Relaxed point defects in Cu2ZnIn2S5 (Cm)

Each is one defect in a periodic cell, named by the atoms that it adds and removes. Nearby atoms may have rearranged, and its site needn't be the most stable one. Unless it was free, the lattice is the bulk crystal's, which may come from another functional.

One S vacancy (Cu10In10S24Zn5, charge +2), loosely relaxed in r2SCAN:
49
Lattice="-1.4808 -7.8206 5.2722 -8.6525 1.9552 -5.2724 2.9616 -3.9103 -10.5444" pbc="T T T"
Cu -5.76 -2.449 -15.444
In -4.605 -3.889 -12.594
In -0.788 -3.941 -11.494
S -3.087 -3.908 -10.633
Cu -7.264 -5.371 -10.17
S 0.797 -3.909 -9.61
Cu -3.4 -5.861 -9.487
Cu -3.443 -1.96 -9.479
S -5.574 -9.763 -8.808
S -5.587 -5.894 -8.815
S -5.625 -1.967 -8.824
Zn 0.388 -5.845 -8.319
S -1.879 -1.982 -7.777
S -1.916 -9.765 -7.699
S -1.891 -5.861 -7.745
In -6.115 -3.917 -7.372
In -6.131 -7.821 -7.337
In -6.094 -0.045 -7.34
S 1.741 -5.835 -6.483
In -2.282 -7.776 -6.204
In -2.279 -3.902 -6.229
S -4.586 -7.828 -5.365
S -4.595 -3.914 -5.377
S -4.551 0.004 -5.377
Cu 1.465 -3.927 -5.243
S -0.673 -3.909 -4.36
S -0.697 -7.828 -4.329
Cu -4.941 -5.873 -4.204
Cu -4.934 -1.958 -4.216
S -7.166 -5.936 -3.626
S -7.147 -1.896 -3.615
Zn -1.048 -9.783 -3.056
Zn -1.06 -5.846 -3.093
Zn -1.081 -1.969 -3.119
S -3.373 -5.848 -2.479
S -3.371 -1.953 -2.489
In -6.942 -3.925 -2.346
S 0.24 -9.806 -1.178
S 0.243 -5.867 -1.208
S 0.24 -1.959 -1.245
In -3.738 -7.855 -1.026
In -3.631 -3.893 -0.952
Cu -0.021 -7.832 -0.09
S -5.992 -3.901 -0.095
Cu -0.006 -3.911 -0.08
S -2.137 -7.827 0.893
Cu -6.342 -5.864 1.047
S -2.09 -3.907 0.977
Zn -2.878 -5.882 1.772

One S vacancy (Cu10In10S24Zn5, charge -2), loosely relaxed in r2SCAN:
49
Lattice="-1.4808 -7.8206 5.2722 -8.6525 1.9552 -5.2724 2.9616 -3.9103 -10.5444" pbc="T T T"
In -4.53 -3.899 -12.511
In -0.244 -3.432 -11.994
S -2.779 -3.816 -10.795
Cu 2.918 -3.942 -10.484
Cu -7.141 -1.964 -10.533
S 0.783 -3.927 -9.621
Cu -3.371 -1.958 -9.576
Cu -3.342 -5.676 -9.512
S -5.672 -9.751 -8.754
S -5.583 -5.824 -8.836
S -5.584 -1.949 -8.799
Zn 0.417 -5.84 -8.321
S -1.865 -5.827 -7.738
S -1.894 -1.961 -7.731
In -6.117 -3.905 -7.356
In -6.096 -7.754 -7.295
In -6.132 -0.02 -7.321
In -2.457 -8.212 -6.651
S 1.745 -9.786 -6.382
S 1.786 -5.877 -6.443
In -2.251 -3.949 -6.235
S -4.581 -3.867 -5.364
S -4.662 -7.711 -5.299
Cu -8.619 -5.879 -5.284
S -4.567 0.035 -5.31
Cu 1.395 -7.813 -5.205
S -0.781 -7.85 -4.45
S -0.645 -3.97 -4.346
Cu -4.927 -5.785 -4.13
Cu -4.904 -1.952 -4.125
S -7.143 -5.852 -3.482
S -7.131 -1.933 -3.529
Zn -1.019 -9.764 -3.155
Zn -1.045 -5.984 -3.137
Zn -1.077 -2.049 -3.076
S -3.364 -5.862 -2.419
S -3.335 -2.017 -2.429
In -7.616 -3.87 -2.06
S 0.235 -9.783 -1.209
S 0.234 -5.869 -1.194
S 0.223 -1.996 -1.149
In -3.729 -7.851 -0.96
In -3.687 -3.896 -0.883
S -6.049 -3.817 -0.091
Cu -0.117 -3.955 0.074
Cu -6.657 -5.777 0.776
S -2.102 -7.925 0.891
S -2.242 -4.075 1.109
Zn -2.655 -6.163 2.37

One S vacancy (Cu10In10S24Zn5, charge -1, atomic moments summing to 0.7 μB), relaxed in r2SCAN:
49
Lattice="-1.4808 -7.8206 5.2722 -8.6525 1.9552 -5.2724 2.9616 -3.9103 -10.5444" pbc="T T T"
In -4.612 -3.92 -12.539
In -0.691 -3.455 -11.782
S -3.018 -3.92 -10.654
Cu 2.885 -3.919 -10.501
Cu -7.178 -1.971 -10.516
S 0.754 -3.893 -9.641
Cu -3.397 -1.97 -9.505
Cu -3.394 -5.813 -9.405
S -5.695 -9.771 -8.763
S -5.625 -5.875 -8.811
S -5.61 -1.961 -8.804
Zn 0.405 -5.782 -8.337
S -1.864 -5.903 -7.697
S -1.875 -1.98 -7.726
In -6.111 -3.92 -7.355
In -6.127 -0.018 -7.36
In -6.089 -7.793 -7.272
In -2.211 -8.24 -6.488
S 1.741 -9.78 -6.431
S 1.723 -5.873 -6.444
In -2.26 -3.969 -6.229
S -4.531 -7.806 -5.356
S -4.583 -3.89 -5.364
S -4.577 -0.012 -5.354
Cu -8.646 -5.869 -5.263
Cu 1.422 -7.817 -5.231
S -0.718 -7.843 -4.367
S -0.672 -3.927 -4.325
Cu -4.896 -5.857 -4.209
Cu -4.903 -1.97 -4.133
S -7.107 -5.858 -3.517
S -7.119 -1.951 -3.52
Zn -1.009 -9.781 -3.097
Zn -1.041 -5.927 -3.107
Zn -1.102 -2.003 -3.038
S -3.362 -5.866 -2.456
S -3.364 -1.918 -2.422
In -7.557 -3.902 -2.043
S 0.248 -9.784 -1.162
S 0.246 -5.865 -1.183
S 0.246 -1.947 -1.171
In -3.751 -7.841 -0.993
In -3.726 -3.872 -0.981
S -6.037 -3.883 -0.05
Cu -0.012 -3.911 0.011
Cu -6.708 -5.856 0.719
S -2.163 -7.855 0.918
S -2.162 -3.886 0.939
Zn -2.143 -5.874 2.055

One Zn vacancy (Cu10In10S25Zn4, charge -2), relaxed in r2SCAN:
49
Lattice="-1.4808 -7.8206 5.2722 -8.6525 1.9552 -5.2724 2.9616 -3.9103 -10.5444" pbc="T T T"
In -4.635 -3.937 -12.633
In -0.753 -3.856 -11.569
S -3.076 -3.926 -10.655
Cu -7.161 -5.914 -10.571
S 0.807 -3.89 -9.633
Cu -3.422 -5.892 -9.475
Cu -3.422 -1.955 -9.504
S -5.64 -9.801 -8.825
S -5.627 -5.857 -8.814
S -5.624 -1.951 -8.818
Zn 0.471 -5.893 -8.426
S -1.834 -9.781 -7.773
S -1.867 -5.867 -7.74
S -1.886 -1.951 -7.748
In -6.103 -7.839 -7.38
In -6.124 -3.908 -7.355
In -6.112 0.03 -7.37
S 1.664 -9.774 -6.494
S 1.725 -5.861 -6.47
In -2.235 -7.897 -6.289
In -2.249 -3.919 -6.243
S -4.561 -7.801 -5.388
S -4.566 -3.898 -5.378
S -4.571 0.014 -5.394
Cu 1.476 -3.911 -5.278
S -0.675 -7.811 -4.352
S -0.67 -3.932 -4.348
Cu -4.899 -5.854 -4.185
Cu -4.911 -1.94 -4.199
S -7.103 -5.841 -3.55
S -7.109 -1.972 -3.546
Zn -1.043 -9.777 -3.093
Zn -1.07 -5.877 -3.066
Zn -1.026 -1.919 -3.125
S -3.356 -1.958 -2.476
S -3.368 -5.858 -2.434
In -7.723 -3.906 -2.051
S 0.264 -9.77 -1.2
S 0.248 -5.864 -1.18
S 0.26 -1.962 -1.201
In -3.685 -7.826 -0.881
In -3.697 -3.878 -0.878
S -6.062 -3.92 -0.129
Cu -0.06 -7.829 0.028
Cu -0.065 -3.893 0.024
S -2.149 -7.822 0.955
S -2.148 -3.913 0.954
Cu -6.379 -5.86 1.123
Cu -1.476 -7.78 5.234

One Zn vacancy (Cu10In10S25Zn4, charge -1, atomic moments summing to 0.9 μB), relaxed in r2SCAN:
49
Lattice="-1.4808 -7.8206 5.2722 -8.6525 1.9552 -5.2724 2.9616 -3.9103 -10.5444" pbc="T T T"
In -4.632 -3.934 -12.63
In -0.764 -3.859 -11.583
S -3.082 -3.912 -10.663
Cu -7.124 -5.941 -10.603
S 0.788 -3.893 -9.626
Cu -3.42 -5.88 -9.476
Cu -3.417 -1.947 -9.506
S -5.625 -9.78 -8.822
S -5.628 -5.834 -8.819
S -5.624 -1.942 -8.827
Zn 0.448 -5.897 -8.412
S -1.81 -9.779 -7.775
S -1.879 -5.868 -7.745
S -1.894 -1.944 -7.75
In -6.107 -7.811 -7.371
In -6.117 -3.886 -7.351
In -6.082 0.027 -7.367
S 1.725 -5.863 -6.458
S 1.695 -9.82 -6.436
In -2.244 -7.897 -6.295
In -2.258 -3.917 -6.249
S -4.567 -7.795 -5.394
S -4.572 -3.901 -5.375
S -4.57 0.012 -5.383
Cu 1.472 -3.903 -5.282
Cu -8.645 1.94 -5.284
S -0.672 -7.807 -4.367
S -0.674 -3.941 -4.357
Cu -4.9 -5.856 -4.182
Cu -4.912 -1.945 -4.195
S -7.11 -5.843 -3.556
S -7.119 -1.97 -3.55
Zn -1.047 -1.933 -3.15
Zn -1.059 -9.76 -3.097
Zn -1.078 -5.878 -3.073
S -3.36 -1.973 -2.47
S -3.373 -5.863 -2.437
In -7.673 -3.911 -2.056
S 0.253 -9.762 -1.202
S 0.246 -5.853 -1.187
S 0.262 -1.967 -1.226
In -3.684 -7.824 -0.876
In -3.693 -3.896 -0.879
S -6.056 -3.916 -0.121
Cu -0.067 -7.821 0.02
Cu -0.084 -3.879 0.021
S -2.147 -7.822 0.965
S -2.153 -3.92 0.974
Cu -6.363 -5.857 1.142

One In vacancy (Cu10In9S25Zn5, charge -3), loosely relaxed in r2SCAN:
49
Lattice="-1.4808 -7.8206 5.2722 -8.6525 1.9552 -5.2724 2.9616 -3.9103 -10.5444" pbc="T T T"
In -4.615 -3.955 -12.628
In -0.741 -4.069 -11.586
Cu -7.168 -5.884 -10.552
S -3.066 -3.904 -10.648
S 0.794 -3.931 -9.612
Cu -3.395 -5.939 -9.539
Cu -3.403 -1.946 -9.476
S -5.617 -9.803 -8.819
S -5.605 -5.86 -8.824
S -5.62 -1.939 -8.82
Zn 0.488 -6.011 -8.416
S -1.866 -9.812 -7.725
S -1.876 -5.857 -7.726
S -1.877 -1.916 -7.708
In -6.101 -7.834 -7.39
In -6.136 -3.908 -7.369
In -6.113 0.044 -7.356
S 1.756 -9.794 -6.471
S 1.741 -5.857 -6.46
In -2.251 -7.855 -6.264
In -2.261 -3.9 -6.22
S -4.574 -7.801 -5.395
S -4.59 -3.896 -5.399
S -4.566 -0.006 -5.391
Cu 1.473 -3.899 -5.275
S -0.673 -7.817 -4.358
S -0.661 -3.905 -4.349
Cu -4.874 -5.86 -4.141
Cu -4.864 -1.954 -4.139
S -7.116 -5.836 -3.553
S -7.108 -1.979 -3.544
Zn -1.062 -9.794 -3.112
Zn -1.173 -1.931 -3.054
Zn -1.186 -5.86 -3.048
S -3.383 -5.735 -2.434
S -3.368 -2.087 -2.429
In -7.472 -3.902 -1.933
S 0.258 -9.755 -1.211
S 0.239 -5.839 -1.209
S 0.252 -1.977 -1.206
In -3.721 -7.627 -1
S -5.892 -3.92 -0.135
Cu -0.03 -7.793 0.002
Cu -0.017 -0.019 -0.001
Cu -0.113 -3.909 0.071
S -2.259 -3.907 0.818
S -2.163 -7.802 0.93
Cu -6.361 -5.807 1.019
Zn -2.452 -5.73 2.127

One In vacancy (Cu10In9S25Zn5, charge -2, atomic moments summing to 0.9 μB), relaxed in r2SCAN:
49
Lattice="-1.4808 -7.8206 5.2722 -8.6525 1.9552 -5.2724 2.9616 -3.9103 -10.5444" pbc="T T T"
In -4.622 -3.933 -12.624
In -0.748 -4.073 -11.585
S -3.071 -3.91 -10.655
Cu -7.166 -5.879 -10.552
S 0.794 -3.923 -9.621
Cu -3.404 -5.951 -9.543
Cu -3.402 -1.951 -9.478
S -5.618 -9.789 -8.831
S -5.607 -5.859 -8.829
S -5.62 -1.942 -8.828
Zn 0.473 -5.974 -8.413
S -1.863 -9.818 -7.722
S -1.879 -5.857 -7.734
S -1.878 -1.921 -7.716
In -6.099 -7.827 -7.38
In -6.124 -3.902 -7.373
In -6.116 0.032 -7.366
S 1.766 -9.786 -6.472
S 1.736 -5.856 -6.465
In -2.248 -7.851 -6.258
In -2.256 -3.897 -6.225
S -4.569 -7.802 -5.391
S -4.586 -3.898 -5.392
S -4.571 -0.003 -5.398
Cu 1.469 -3.898 -5.277
S -0.668 -7.812 -4.356
S -0.666 -3.908 -4.347
Cu -4.861 -5.862 -4.136
Cu -4.854 -1.94 -4.134
S -7.111 -5.84 -3.55
S -7.106 -1.972 -3.552
Zn -1.064 -9.787 -3.11
Zn -1.193 -5.858 -3.051
Zn -1.194 -1.938 -3.072
S -3.386 -5.725 -2.416
S -3.387 -2.109 -2.41
In -7.471 -3.912 -1.95
S 0.26 -9.756 -1.213
S 0.247 -5.848 -1.211
S 0.239 -1.966 -1.214
In -3.717 -7.643 -1.011
S -5.905 -3.926 -0.121
Cu -0.027 -7.795 0.009
Cu -0.019 -0.009 -0.008
Cu -0.095 -3.911 0.075
S -2.165 -7.809 0.927
S -2.207 -3.91 0.859
Cu -6.362 -5.81 1.031
Zn -2.468 -5.766 2.133

One interstitial S atom (Cu10In10S26Zn5, charge -2), loosely relaxed in r2SCAN:
51
Lattice="-1.4808 -7.8206 5.2722 -8.6525 1.9552 -5.2724 2.9616 -3.9103 -10.5444" pbc="T T T"
In -4.581 -3.742 -12.498
In -1.006 -3.617 -11.44
S -3.193 -4.418 -10.523
S 0.818 -3.79 -9.712
Cu -3.512 -6.23 -9.277
Cu -3.47 -2.452 -9.207
S -5.692 -9.752 -8.929
S -5.751 -5.899 -8.889
S -5.658 -2.013 -8.794
Zn 0.546 -5.772 -8.469
S -1.705 -9.739 -7.891
S -1.683 -5.904 -7.868
S -1.821 -2.075 -7.654
In -6.082 0.017 -7.429
In -5.86 -7.817 -7.234
In -6.008 -4 -7.249
S 1.742 -9.716 -6.542
S 1.717 -5.794 -6.495
S -8.248 -7.825 -6.438
In -2.307 -7.799 -6.257
In -2.514 -4.138 -6.209
S -4.258 -9.319 -5.863
S -4.231 -6.224 -5.896
S -4.55 0.175 -5.465
Cu 1.414 -7.77 -5.342
Cu -8.599 -5.851 -5.337
Cu -8.586 -1.887 -5.343
Cu 1.424 -3.888 -5.249
S -4.681 -3.306 -5.211
S -0.755 -3.902 -4.398
S -0.704 -7.799 -4.343
Cu -4.946 -5.316 -3.983
Cu -4.962 -1.493 -3.965
S -7.114 -5.775 -3.552
S -7.173 -1.781 -3.507
Zn -1.093 -1.919 -3.16
Zn -1.004 -5.825 -3.094
Zn -0.957 -9.764 -3.029
S -3.317 -5.781 -2.427
S -3.348 -1.758 -2.37
In -7.574 -3.792 -2.112
S 0.265 -1.909 -1.3
S 0.294 -5.829 -1.203
In -3.733 -7.843 -1.038
In -3.737 -3.786 -0.967
S -6.047 -4.027 -0.16
S -2.098 -7.821 0.817
S -2.063 -3.851 0.837
Cu -6.419 -5.871 1.17
Zn -2.437 -5.848 2.056
Cu -1.497 -7.775 5.165

One interstitial S atom (Cu10In10S26Zn5, charge -1, atomic moments summing to 0.8 μB), loosely relaxed in r2SCAN:
51
Lattice="-1.4808 -7.8206 5.2722 -8.6525 1.9552 -5.2724 2.9616 -3.9103 -10.5444" pbc="T T T"
In -4.603 -3.753 -12.559
In -0.94 -3.641 -11.473
S -3.169 -4.329 -10.552
S 0.822 -3.8 -9.704
Cu -3.495 -6.157 -9.312
Cu -3.471 -2.412 -9.217
S -5.675 -9.743 -8.938
S -5.728 -5.886 -8.901
S -5.659 -2.001 -8.791
Zn 0.534 -5.773 -8.459
S -1.73 -9.729 -7.895
S -1.708 -5.892 -7.853
S -1.823 -2.053 -7.658
In -6.099 0.017 -7.413
In -5.92 -7.815 -7.262
In -6.047 -3.989 -7.287
S 1.724 -9.715 -6.531
S 1.721 -5.796 -6.494
S -8.273 -7.818 -6.435
In -2.267 -7.805 -6.242
In -2.44 -4.106 -6.21
S -4.273 -6.274 -5.856
S -4.291 -9.261 -5.834
S -4.555 0.128 -5.445
Cu 1.419 -7.768 -5.338
Cu -8.607 -5.85 -5.318
Cu 1.435 -3.891 -5.253
Cu -8.591 -1.89 -5.34
S -4.654 -3.403 -5.234
S -0.731 -3.908 -4.381
S -0.69 -7.795 -4.33
Cu -4.953 -5.353 -3.967
Cu -4.954 -1.575 -3.998
S -7.126 -5.781 -3.533
S -7.161 -1.81 -3.523
Zn -1.083 -1.922 -3.154
Zn -1.004 -5.827 -3.077
Zn -0.964 -9.769 -3.035
S -3.317 -5.788 -2.411
S -3.344 -1.782 -2.385
In -7.602 -3.798 -2.108
S 0.256 -1.909 -1.285
S 0.289 -5.833 -1.186
In -3.726 -7.839 -1.014
In -3.719 -3.791 -0.953
S -6.045 -3.98 -0.163
S -2.1 -7.82 0.838
S -2.062 -3.848 0.856
Cu -6.407 -5.857 1.108
Zn -2.448 -5.846 2.064
Cu -1.495 -7.775 5.171

One interstitial S atom (Cu10In10S26Zn5, charge -3, atomic moments summing to 0.7 μB), loosely relaxed in r2SCAN:
51
Lattice="-1.4808 -7.8206 5.2722 -8.6525 1.9552 -5.2724 2.9616 -3.9103 -10.5444" pbc="T T T"
In -4.677 -3.793 -12.509
In -1.032 -3.498 -11.424
S -3.262 -4.375 -10.563
S 0.808 -3.769 -9.714
Cu -3.621 -6.237 -9.394
Cu -3.463 -2.474 -9.176
S -5.831 -5.954 -8.978
S -5.661 -9.773 -8.876
S -5.64 -2.102 -8.746
Zn 0.487 -5.78 -8.526
S -1.667 -9.694 -7.952
S -1.75 -5.959 -8.021
S -1.808 -2.043 -7.619
In -6.067 -0.061 -7.415
In -5.91 -7.85 -7.233
In -5.898 -4.158 -7.176
S 1.737 -9.727 -6.572
S -8.299 -7.85 -6.46
S 1.63 -5.779 -6.528
S -8.289 -3.918 -6.457
In -2.295 -7.702 -6.346
In -2.49 -4.118 -6.119
S -4.473 -6.223 -5.996
S -4.064 -9.28 -5.74
S -4.526 0.162 -5.465
Cu 1.341 -7.774 -5.414
Cu -8.53 -1.918 -5.365
Cu -8.577 -5.888 -5.318
Cu 1.46 -3.888 -5.213
S -4.734 -3.306 -5.073
S -0.739 -7.745 -4.375
S -0.658 -3.836 -4.281
Cu -4.91 -5.345 -3.961
Cu -4.934 -1.44 -3.905
S -7.098 -5.847 -3.537
S -7.174 -1.784 -3.491
Zn -1.001 -9.726 -3.057
Zn -0.934 -5.792 -3.07
Zn -1.081 -1.889 -3.084
S -3.276 -5.766 -2.435
S -3.335 -1.687 -2.306
In -7.581 -3.834 -2.159
S 0.304 -1.887 -1.24
In -3.701 -7.823 -1.038
In -3.731 -3.761 -0.987
S -6.05 -4.036 -0.216
S -2.08 -7.83 0.833
S -2.016 -3.848 0.785
Cu -6.403 -5.868 1.149
Zn -2.417 -5.831 2.007
Cu -1.487 -7.75 5.21

One interstitial In atom (Cu10In11S25Zn5, charge +3), relaxed in r2SCAN:
51
Lattice="-1.4808 -7.8206 5.2722 -8.6525 1.9552 -5.2724 2.9616 -3.9103 -10.5444" pbc="T T T"
In -4.328 -3.874 -12.711
S -6.773 -3.914 -11.861
In -0.683 -3.86 -11.533
S -2.986 -3.848 -10.642
In -6.942 -1.731 -10.573
Cu -7.103 -5.945 -10.495
S 0.913 -3.873 -9.651
Cu -3.321 -5.808 -9.496
Cu -3.265 -1.878 -9.54
S -5.564 -9.722 -8.889
S -5.524 -5.747 -8.869
S -5.41 -1.862 -8.651
Zn 0.459 -5.823 -8.478
S -1.817 -9.745 -7.786
S -1.8 -5.832 -7.752
S -1.815 -1.871 -7.756
In -5.893 -7.741 -7.484
In -6.083 -3.92 -7.298
In -6.058 0.191 -7.257
S -8.265 -7.505 -6.598
S 1.778 -9.741 -6.485
In -2.266 -7.826 -6.307
In -2.307 -3.849 -6.346
S -4.541 -7.734 -5.404
S -4.534 -3.854 -5.361
S -4.522 0.039 -5.333
Cu -8.609 -5.705 -5.185
Cu -8.629 -1.889 -5.24
Cu 0.151 -5.866 -5.045
S -0.689 -7.841 -4.364
S -0.702 -3.858 -4.372
Cu -4.873 -5.807 -4.223
Cu -4.854 -1.921 -4.194
S -7.046 -1.93 -3.585
S -7.041 -5.787 -3.535
Zn -1.051 -9.852 -3.107
Zn -1.025 -1.735 -2.981
Zn -1.132 -5.984 -2.865
S -3.376 -5.817 -2.47
S -3.304 -1.916 -2.488
In -7.537 -3.834 -2.072
S 0.304 -1.927 -1.171
S 0.297 -5.77 -1.148
In -3.705 -3.848 -0.953
In -3.717 -7.76 -0.932
S -6.007 -3.846 -0.104
Cu -10.066 -5.826 -0.047
S -2.087 -7.749 0.911
S -2.089 -3.865 0.903
Cu -6.322 -5.803 1.044
Zn -2.474 -5.792 2.173

One interstitial In atom (Cu10In11S25Zn5, charge +1), loosely relaxed in r2SCAN:
51
Lattice="-1.4808 -7.8206 5.2722 -8.6525 1.9552 -5.2724 2.9616 -3.9103 -10.5444" pbc="T T T"
In -4.64 -3.915 -12.706
In -0.771 -3.942 -11.662
S -3.076 -3.924 -10.766
S 0.853 -3.98 -9.811
Cu -3.428 -1.959 -9.669
Cu -3.371 -5.838 -9.547
S -5.549 -9.872 -8.965
S -5.589 -5.846 -8.956
S -5.592 -1.925 -8.95
Zn 0.438 -5.844 -8.449
S -1.901 -2.033 -7.959
S -1.862 -5.852 -7.801
S -1.993 -9.65 -7.694
In -5.927 -7.867 -7.589
In -5.994 -3.894 -7.527
In -5.965 -0.11 -7.309
S 1.722 -5.891 -6.55
S -8.304 -0.059 -6.483
S 1.784 -9.751 -6.437
In -2.288 -3.869 -6.359
In -2.313 -7.722 -6.201
S -4.647 -7.77 -5.455
S -4.594 -3.864 -5.484
S -4.327 -0.024 -5.482
Cu 1.43 -7.785 -5.311
Cu 1.482 -3.976 -5.32
Cu -8.662 -1.947 -5.22
S -0.662 -3.832 -4.499
S -0.671 -7.791 -4.369
Cu -4.938 -5.802 -4.36
Cu -4.851 -1.909 -4.292
S -7.042 -1.953 -3.613
S -7.121 -5.853 -3.493
Zn -1.092 -9.895 -3.307
Zn -1.111 -5.744 -3.251
Zn -1.137 -2.161 -2.95
S -3.414 -5.806 -2.625
S -3.444 -2.103 -2.466
In -7.524 -3.788 -2.049
S 0.403 -10.055 -1.506
S 0.349 -5.622 -1.421
In -3.4 -7.859 -1.098
In -3.791 -4.011 -0.946
In -0.598 -7.876 -0.818
Cu -10.084 -5.904 -0.113
S -6.066 -3.943 -0.065
S -2.141 -3.932 0.891
Cu -6.308 -5.978 0.998
S -2.771 -7.8 1.483
Cu -0.635 -7.757 1.828
Zn -2.653 -5.637 2.375

One interstitial In atom (Cu10In11S25Zn5, charge +2, atomic moments summing to 0.7 μB), relaxed in r2SCAN:
51
Lattice="-1.4808 -7.8206 5.2722 -8.6525 1.9552 -5.2724 2.9616 -3.9103 -10.5444" pbc="T T T"
In -4.642 -3.867 -12.72
In -0.803 -3.926 -11.639
S -3.099 -3.912 -10.758
S 0.785 -3.939 -9.761
Cu -3.404 -5.843 -9.564
Cu -3.39 -1.954 -9.621
S -5.598 -9.804 -8.964
S -5.611 -5.894 -8.959
S -5.585 -1.966 -8.99
Zn 0.413 -5.849 -8.45
S -1.884 -1.958 -7.876
S -1.914 -9.749 -7.816
S -1.879 -5.854 -7.842
In -6.013 -7.86 -7.522
In -6.015 -3.924 -7.549
In -6.049 -0.21 -7.343
S 1.729 -9.743 -6.554
S 1.723 -5.923 -6.579
In -2.294 -3.905 -6.359
In -2.28 -7.792 -6.324
S -4.596 -7.8 -5.475
In -8.585 -5.865 -5.503
S -4.61 -3.918 -5.491
S -4.541 -0.022 -5.406
Cu 1.439 -7.773 -5.307
Cu 1.471 -4.027 -5.348
S -0.67 -3.907 -4.511
S -0.681 -7.827 -4.442
Cu -4.878 -5.858 -4.318
Cu -4.893 -1.991 -4.311
S -7.078 -1.905 -3.652
S -7.051 -5.86 -3.385
Zn -1.099 -9.817 -3.289
Zn -1.09 -5.845 -3.287
Zn -1.139 -2.09 -3.167
S -3.354 -5.859 -2.582
S -3.394 -1.997 -2.572
Cu -9.322 -5.848 -2.376
In -7.501 -3.704 -2.053
S 0.296 -10.053 -1.459
S 0.307 -5.579 -1.463
S 0.225 -1.962 -1.302
In -3.796 -7.83 -1.142
In -3.745 -3.924 -1.044
S -6.017 -3.911 -0.109
Cu -0.026 -3.9 0.023
Cu -0.049 -0.002 -0.021
S -2.151 -3.886 0.827
S -2.331 -7.811 0.912
Cu -6.368 -5.886 0.979
Zn -2.613 -5.73 2.138

S in place of one Cu atom (Cu9In10S26Zn5, charge +1), loosely relaxed in r2SCAN:
50
Lattice="-1.4808 -7.8206 5.2722 -8.6525 1.9552 -5.2724 2.9616 -3.9103 -10.5444" pbc="T T T"
In -4.662 -3.946 -12.574
In -0.797 -3.935 -11.427
S -3.124 -3.952 -10.614
Cu -3.457 -5.902 -9.459
S 0.697 -3.937 -9.519
Cu -3.434 -1.994 -9.471
S -5.651 -5.902 -8.793
S -5.632 -1.99 -8.842
S -5.433 -9.785 -8.585
Zn 0.353 -5.862 -8.31
S -1.839 -9.801 -7.67
S -1.939 -5.907 -7.711
S -1.926 -1.951 -7.721
In -6.117 -3.917 -7.365
In -6.027 -0.013 -7.409
In -6.154 -7.816 -7.287
S 1.824 -9.582 -6.607
S 1.692 -5.896 -6.433
In -2.299 -7.842 -6.186
In -2.307 -3.924 -6.244
S -4.608 -3.896 -5.368
S -4.581 0.033 -5.38
S -4.598 -7.833 -5.326
Cu 1.45 -3.927 -5.262
Cu 1.417 -7.801 -5.208
S -0.7 -3.926 -4.37
S -0.705 -7.842 -4.301
Cu -4.903 -5.859 -4.21
Cu -4.891 -1.927 -4.227
S -7.114 -5.874 -3.6
S -7.087 -1.91 -3.579
Zn -1.121 -1.963 -3.176
Zn -1.073 -5.859 -3.085
Zn -1.11 -9.818 -3.047
S -3.373 -5.852 -2.472
S -3.379 -1.935 -2.469
In -7.412 -3.907 -2.158
S 0.266 -2.085 -1.318
S 0.204 -9.783 -1.162
S 0.235 -5.837 -1.198
In -3.759 -7.81 -0.971
In -3.728 -3.897 -0.969
S -9.512 -5.722 -0.516
S -6.037 -3.929 -0.088
Cu -0.018 -7.799 -0.033
Cu -0.024 -3.924 0.006
S -2.152 -7.81 0.913
S -2.161 -3.89 0.931
Cu -6.283 -5.872 1.132
Zn -2.599 -5.862 2.1

S in place of one Zn atom (Cu10In10S26Zn4, charge +1, atomic moments summing to 0.8 μB), loosely relaxed in r2SCAN:
50
Lattice="-1.4808 -7.8206 5.2722 -8.6525 1.9552 -5.2724 2.9616 -3.9103 -10.5444" pbc="T T T"
In -4.649 -3.916 -12.62
S -6.788 -7.797 -11.563
In -0.829 -3.861 -11.564
S -3.129 -3.918 -10.647
Cu 2.902 -3.935 -10.488
S 0.761 -3.85 -9.651
Cu -3.432 -5.87 -9.479
Cu -3.449 -1.964 -9.491
S -5.66 -9.778 -8.822
S -5.634 -5.883 -8.81
S -5.648 -1.974 -8.824
Zn 0.389 -5.788 -8.367
S -1.969 -9.759 -7.749
S -1.903 -5.861 -7.743
S -1.921 -1.957 -7.75
In -6.128 -3.918 -7.353
In -6.1 -0.014 -7.378
In -6.109 -7.835 -7.337
S 1.704 -5.885 -6.478
In -2.302 -7.856 -6.268
In -2.286 -3.916 -6.236
S -4.603 -7.811 -5.353
S -4.6 -3.906 -5.371
S -4.606 0.017 -5.381
Cu 1.447 -3.958 -5.26
Cu 1.427 -7.768 -5.192
S -0.684 -3.951 -4.355
S -0.722 -7.815 -4.348
Cu -4.916 -5.856 -4.195
Cu -4.922 -1.945 -4.219
S -7.123 -5.884 -3.587
S -7.122 -1.928 -3.578
Zn -1.093 -9.76 -3.083
Zn -1.073 -5.873 -3.071
Zn -1.083 -2.013 -3.104
S -3.376 -5.854 -2.454
S -3.38 -1.943 -2.5
In -7.44 -3.909 -2.149
S 0.241 -9.847 -1.21
S 0.23 -5.864 -1.174
S 0.25 -1.905 -1.225
In -3.777 -7.817 -0.958
In -3.737 -3.883 -0.954
Cu -0.024 -7.891 -0.073
S -6.042 -3.908 -0.096
Cu -0.02 -3.858 -0.058
S -2.089 -7.989 0.829
S -2.091 -3.696 0.831
Cu -6.421 -5.86 1.1
S -1.771 -5.885 2.32
